Relaxed structures: K on Ge(111)

The contact is strained to fit the semiconductor's face, in one or more orientations, and the learned potential PET-MAD chose the terminations. DFT then relaxed each cell, with the semiconductor's middle held.

A periodic cell with two interfaces (Ge128K24), relaxed in r2SCAN:
152
Lattice="8.0266 0 0 0 13.9025 0 1.9398 -0.8592 40.3418" pbc="T T T"
Ge 4.013 0 1.229
Ge 8.027 0 1.229
Ge 2.007 3.476 1.229
Ge 6.02 3.476 1.229
Ge 4.013 6.951 1.229
Ge 8.027 6.951 1.229
Ge 2.007 10.427 1.229
Ge 6.02 10.427 1.229
Ge 2.007 1.159 2.048
Ge 6.02 1.159 2.048
Ge 4.013 4.634 2.048
Ge 8.027 4.634 2.048
Ge 2.007 8.11 2.048
Ge 6.02 8.11 2.048
Ge 4.013 11.585 2.048
Ge 8.027 11.585 2.048
Ge 2.007 1.159 4.506
Ge 6.02 1.159 4.506
Ge 4.013 4.634 4.506
Ge 8.027 4.634 4.506
Ge 2.007 8.11 4.506
Ge 6.02 8.11 4.506
Ge 4.013 11.585 4.506
Ge 8.027 11.585 4.506
Ge 4.013 2.317 5.325
Ge 8.027 2.317 5.325
Ge 2.007 5.793 5.325
Ge 6.02 5.793 5.325
Ge 4.013 9.268 5.325
Ge 8.027 9.268 5.325
Ge 2.007 12.744 5.325
Ge 6.02 12.744 5.325
Ge 4.007 2.32 7.789
Ge 8.025 2.321 7.787
Ge 2.002 5.797 7.795
Ge 6.016 5.798 7.791
Ge 4.013 9.271 7.797
Ge 8.019 9.271 7.799
Ge 2.002 12.74 7.789
Ge 6.016 12.737 7.789
Ge 4.009 -0.003 8.607
Ge 8.021 0 8.605
Ge 2.003 3.474 8.63
Ge 6.016 3.476 8.611
Ge 4.009 6.951 8.631
Ge 8.023 6.951 8.635
Ge 2.003 10.424 8.63
Ge 6.015 10.43 8.652
Ge 4.003 -0.01 11.071
Ge 8.019 -0.003 11.066
Ge 2.001 3.453 11.101
Ge 6.012 3.473 11.071
Ge 4.013 6.953 11.098
Ge 8.01 6.956 11.101
Ge 2.001 10.438 11.101
Ge 6.011 10.461 11.131
Ge 2 1.095 12.002
Ge 6.008 1.149 11.964
Ge 4.015 4.614 12.001
Ge 8.011 4.615 11.997
Ge 2.001 8.106 11.999
Ge 6.008 8.121 12.027
Ge 3.966 11.614 12.046
Ge 8.058 11.62 12.028
K 3.97 2.192 14.28
K 8.045 2.187 14.253
K 2.002 5.762 14.261
K 6.018 5.791 14.34
K 3.973 9.348 14.322
K 8.047 9.372 14.271
K 6.027 12.75 14.288
K 2.065 12.634 16.914
K 1.521 7.94 18.271
K 1.706 3.106 18.454
K 6.108 11.053 19.194
K 5.5 6.081 19.376
K 5.588 1.909 21.371
K 1.548 -0.177 21.742
K 2.919 9.481 21.943
K 1.3 5.112 22.085
K 5.967 3.781 26.033
K 5.949 10.737 26.02
K 3.952 0.289 26.061
K 7.951 0.311 26.09
K 1.963 3.727 26.119
K 3.938 7.228 26.065
K 7.98 7.267 26.07
K 1.936 10.743 26.136
Ge 5.955 8.411 28.344
Ge 1.946 1.445 28.378
Ge 5.95 1.467 28.361
Ge 3.96 4.931 28.362
Ge 7.965 4.936 28.358
Ge 1.948 8.407 28.375
Ge 3.962 11.886 28.372
Ge 7.946 11.885 28.373
Ge 3.948 2.616 29.269
Ge 7.963 2.616 29.26
Ge 1.949 6.086 29.26
Ge 5.961 6.095 29.258
Ge 3.957 9.566 29.264
Ge 7.959 9.562 29.261
Ge 1.942 13.031 29.264
Ge 5.954 13.056 29.272
Ge 3.949 2.615 31.733
Ge 7.963 2.615 31.727
Ge 1.944 6.088 31.727
Ge 5.957 6.089 31.725
Ge 3.951 9.564 31.729
Ge 7.962 9.564 31.728
Ge 1.942 13.037 31.73
Ge 5.957 13.043 31.736
Ge 3.947 0.297 32.553
Ge 7.964 0.299 32.552
Ge 1.942 3.773 32.552
Ge 5.957 3.773 32.552
Ge 3.95 7.247 32.551
Ge 7.963 7.247 32.55
Ge 1.943 10.721 32.552
Ge 5.956 10.724 32.553
Ge 3.947 0.299 35.017
Ge 7.96 0.299 35.017
Ge 1.94 3.775 35.017
Ge 5.953 3.775 35.017
Ge 3.947 7.251 35.017
Ge 7.96 7.251 35.017
Ge 1.94 10.726 35.017
Ge 5.953 10.726 35.017
Ge 1.94 1.458 35.836
Ge 5.953 1.458 35.836
Ge 3.947 4.933 35.836
Ge 7.96 4.933 35.836
Ge 1.94 8.409 35.836
Ge 5.953 8.409 35.836
Ge 3.947 11.885 35.836
Ge 7.96 11.885 35.836
Ge 1.94 1.458 38.294
Ge 5.953 1.458 38.294
Ge 3.947 4.933 38.294
Ge 7.96 4.933 38.294
Ge 1.94 8.409 38.294
Ge 5.953 8.409 38.294
Ge 3.947 11.885 38.294
Ge 7.96 11.885 38.294
Ge 3.947 2.616 39.113
Ge 7.96 2.616 39.113
Ge 1.94 6.092 39.113
Ge 5.953 6.092 39.113
Ge 3.947 9.568 39.113
Ge 7.96 9.568 39.113
Ge 1.94 13.043 39.113
Ge 5.953 13.043 39.113

A periodic cell with two interfaces (Ge118K28), relaxed in r2SCAN:
146
Lattice="-8.0266 0 0 4.0133 -13.9025 0 1.3855 -6.1622 40.5534" pbc="T T T"
Ge -4.013 -13.902 1.229
Ge 0 -13.902 1.229
Ge -2.007 -10.427 1.229
Ge 2.007 -10.427 1.229
Ge -4.013 -6.951 1.229
Ge 0 -6.951 1.229
Ge -6.02 -3.476 1.229
Ge -2.007 -3.476 1.229
Ge -2.007 -12.744 2.048
Ge 2.007 -12.744 2.048
Ge -4.013 -9.268 2.048
Ge 0 -9.268 2.048
Ge -6.02 -5.793 2.048
Ge -2.007 -5.793 2.048
Ge -4.013 -2.317 2.048
Ge 0 -2.317 2.048
Ge -2.007 -12.744 4.506
Ge 2.007 -12.744 4.506
Ge -4.013 -9.268 4.506
Ge 0 -9.268 4.506
Ge -6.02 -5.793 4.506
Ge -2.007 -5.793 4.506
Ge -4.013 -2.317 4.506
Ge 0 -2.317 4.506
Ge -4.013 -11.585 5.325
Ge 0 -11.585 5.325
Ge -2.007 -8.11 5.325
Ge 2.007 -8.11 5.325
Ge -4.013 -4.634 5.325
Ge 0 -4.634 5.325
Ge -6.02 -1.159 5.325
Ge -2.007 -1.159 5.325
Ge -2.136 -14.991 7.717
Ge 2.06 -15.072 7.78
Ge -4.057 -11.525 7.806
Ge -1.95 -8.099 7.827
Ge 1.98 -8.125 7.824
Ge -3.957 -4.66 7.756
Ge 0.145 -4.685 7.841
Ge -0.032 -11.561 7.888
Ge -1.912 -3.537 8.506
Ge -0.06 -14.103 8.606
Ge -3.996 -6.937 8.634
Ge -5.842 -3.324 8.606
Ge -4.056 -13.808 8.75
Ge -2.057 -10.414 8.793
Ge 1.973 -10.414 8.812
Ge 0.036 -6.942 8.795
Ge -4.506 -1.996 10.721
Ge -2.671 -3.643 10.875
K 1.77 -12.895 11.002
K 0.174 -2.171 10.999
K -1.967 -12.809 11.087
K -4.141 -8.997 11.084
K -0.334 -8.909 11.211
K -6.358 -5.293 11.23
Ge -3.287 -5.725 12.022
Ge -1.111 -15.69 13.113
Ge -1.532 -4.142 13.083
Ge -3.932 -3.975 13.97
K 1.876 -15.094 14.593
K -2.561 -6.904 14.945
K -6.934 -3.914 15.118
K -2.044 -13.277 15.321
K 1.653 -10.281 15.292
K -3.342 -3.879 17.792
K -2.862 -9.962 18.455
K 1.009 -7.08 18.456
K 0.957 -12.875 19.041
K -3.303 -15.41 19.203
K -2.537 -6.834 21.789
K 1.466 -9.691 22.095
K -6.426 -4.587 22.129
K -2.647 -12.192 22.202
K 1.345 -15.506 22.886
K -2.654 -8.529 26.242
K -2.628 -15.436 26.254
K -4.728 -12.093 26.279
K -0.522 -12.082 26.265
K 1.385 -8.397 26.302
K -4.553 -4.854 26.304
K -0.695 -4.854 26.281
Ge -2.627 -10.83 28.54
Ge -2.629 -17.744 28.592
Ge 1.391 -17.68 28.593
Ge -0.593 -14.301 28.554
Ge 3.37 -14.304 28.559
Ge 1.387 -10.777 28.568
Ge -4.613 -7.294 28.571
Ge -0.647 -7.296 28.563
Ge -2.617 -13.152 29.45
Ge -4.611 -9.638 29.45
Ge -0.633 -9.638 29.448
Ge -0.619 -16.586 29.492
Ge 3.404 -16.585 29.501
Ge 1.394 -13.118 29.456
Ge 1.386 -6.172 29.467
Ge -2.623 -6.121 29.481
Ge -2.626 -13.114 31.923
Ge 1.387 -13.111 31.928
Ge -4.63 -9.638 31.924
Ge -0.623 -9.638 31.923
Ge -2.627 -6.161 31.946
Ge 1.387 -6.166 31.935
Ge -0.623 -16.59 31.954
Ge 3.398 -16.591 31.96
Ge -2.623 -15.424 32.766
Ge 1.389 -15.428 32.76
Ge -4.628 -11.955 32.754
Ge -0.619 -11.955 32.755
Ge -2.624 -8.482 32.759
Ge 1.388 -8.485 32.755
Ge -4.634 -5.007 32.764
Ge -0.617 -5.008 32.765
Ge -0.621 -18.906 35.228
Ge 3.392 -18.906 35.228
Ge -2.628 -15.431 35.228
Ge 1.386 -15.431 35.228
Ge -4.634 -11.955 35.228
Ge -0.621 -11.955 35.228
Ge -2.628 -8.479 35.228
Ge 1.386 -8.479 35.228
Ge -2.628 -17.748 36.048
Ge 1.386 -17.748 36.048
Ge -0.621 -14.272 36.048
Ge 3.392 -14.272 36.048
Ge -2.628 -10.796 36.048
Ge 1.386 -10.796 36.048
Ge -4.634 -7.321 36.048
Ge -0.621 -7.321 36.048
Ge -2.628 -17.748 38.505
Ge 1.386 -17.748 38.505
Ge -0.621 -14.272 38.505
Ge 3.392 -14.272 38.505
Ge -2.628 -10.796 38.505
Ge 1.386 -10.796 38.505
Ge -4.634 -7.321 38.505
Ge -0.621 -7.321 38.505
Ge -0.621 -16.589 39.325
Ge 3.392 -16.589 39.325
Ge -2.628 -13.113 39.325
Ge 1.386 -13.113 39.325
Ge -4.634 -9.638 39.325
Ge -0.621 -9.638 39.325
Ge -2.628 -6.162 39.325
Ge 1.386 -6.162 39.325

A periodic cell with two interfaces (Ge104K22), relaxed in r2SCAN:
126
Lattice="8.0266 0 0 0 13.9025 0 1.0927 -2.1925 33.4831" pbc="T T T"
Ge 4.013 0 1.229
Ge 8.027 0 1.229
Ge 2.007 3.476 1.229
Ge 6.02 3.476 1.229
Ge 4.013 6.951 1.229
Ge 8.027 6.951 1.229
Ge 2.007 10.427 1.229
Ge 6.02 10.427 1.229
Ge 2.007 1.159 2.048
Ge 6.02 1.159 2.048
Ge 4.013 4.634 2.048
Ge 8.027 4.634 2.048
Ge 2.007 8.11 2.048
Ge 6.02 8.11 2.048
Ge 4.013 11.585 2.048
Ge 8.027 11.585 2.048
Ge 2.007 1.159 4.506
Ge 6.02 1.159 4.506
Ge 4.013 4.634 4.506
Ge 8.027 4.634 4.506
Ge 2.007 8.11 4.506
Ge 6.02 8.11 4.506
Ge 4.013 11.585 4.506
Ge 8.027 11.585 4.506
Ge 4.013 2.317 5.325
Ge 8.027 2.317 5.325
Ge 2.007 5.793 5.325
Ge 6.02 5.793 5.325
Ge 4.013 9.268 5.325
Ge 8.027 9.268 5.325
Ge 2.007 12.744 5.325
Ge 6.02 12.744 5.325
Ge 3.935 9.261 7.711
Ge 6.142 12.842 7.7
Ge 8.005 2.382 7.79
Ge 2.06 5.725 7.826
Ge 1.938 12.758 7.768
Ge 3.99 2.289 7.87
Ge 6.027 5.774 7.927
Ge 7.894 9.242 7.859
Ge 1.93 10.402 8.491
Ge 4.054 -0.221 8.614
Ge 5.794 10.603 8.563
Ge 3.971 7.027 8.714
Ge 8.053 0.121 8.755
Ge 1.991 3.412 8.817
Ge 5.975 3.434 8.816
Ge 8.148 6.94 8.775
Ge 4.648 11.879 10.697
Ge 2.722 10.234 10.818
K 6.212 8.484 10.921
K 7.871 11.698 10.862
K 2.237 0.68 11.107
K 3.885 4.719 11.126
K 5.951 0.994 11.152
K 7.954 4.176 11.235
Ge 3.305 7.802 11.273
Ge 0.941 7.134 11.372
Ge 1.154 9.348 12.634
K 4.332 10.312 13.706
K 1.671 6.774 14.609
K 1.271 2.008 15.355
K 0.571 11.248 15.379
K 5.455 7.311 17.247
K 5.219 2.648 17.872
K 4.842 11.977 18.011
K 1.216 4.957 19.096
K 1.172 8.971 19.426
K 0.99 0.146 19.48
K 5.128 6.596 21.97
Ge 1.098 5.753 22.346
Ge 2.368 7.925 22.372
Ge 7.88 7.941 22.361
K 3.063 10.954 22.442
K 7.138 10.961 22.415
K 5.085 0.187 22.458
K 3.083 3.365 22.492
K 7.139 3.369 22.477
Ge 5.108 4.711 24.712
Ge 3.082 1.239 24.789
Ge 7.126 1.238 24.774
Ge 1.095 4.873 24.838
Ge 3.041 8.202 24.832
Ge 7.182 8.205 24.823
Ge 1.089 11.773 24.778
Ge 5.108 11.751 24.785
Ge 1.088 2.434 25.639
Ge 5.111 9.408 25.611
Ge 3.092 -1.038 25.713
Ge 7.118 -1.033 25.714
Ge 5.107 2.41 25.687
Ge 3.158 5.889 25.708
Ge 7.058 5.893 25.705
Ge 1.096 9.454 25.714
Ge 3.099 -1.034 28.158
Ge 7.113 -1.034 28.158
Ge 1.093 2.442 28.158
Ge 5.106 2.442 28.158
Ge 3.099 5.917 28.158
Ge 7.113 5.917 28.158
Ge 1.093 9.393 28.158
Ge 5.106 9.393 28.158
Ge 1.093 0.125 28.977
Ge 5.106 0.125 28.977
Ge 3.099 3.6 28.977
Ge 7.113 3.6 28.977
Ge 1.093 7.076 28.977
Ge 5.106 7.076 28.977
Ge 3.099 10.551 28.977
Ge 7.113 10.551 28.977
Ge 1.093 0.125 31.435
Ge 5.106 0.125 31.435
Ge 3.099 3.6 31.435
Ge 7.113 3.6 31.435
Ge 1.093 7.076 31.435
Ge 5.106 7.076 31.435
Ge 3.099 10.551 31.435
Ge 7.113 10.551 31.435
Ge 3.099 1.283 32.254
Ge 7.113 1.283 32.254
Ge 1.093 4.759 32.254
Ge 5.106 4.759 32.254
Ge 3.099 8.234 32.254
Ge 7.113 8.234 32.254
Ge 1.093 11.71 32.254
Ge 5.106 11.71 32.254
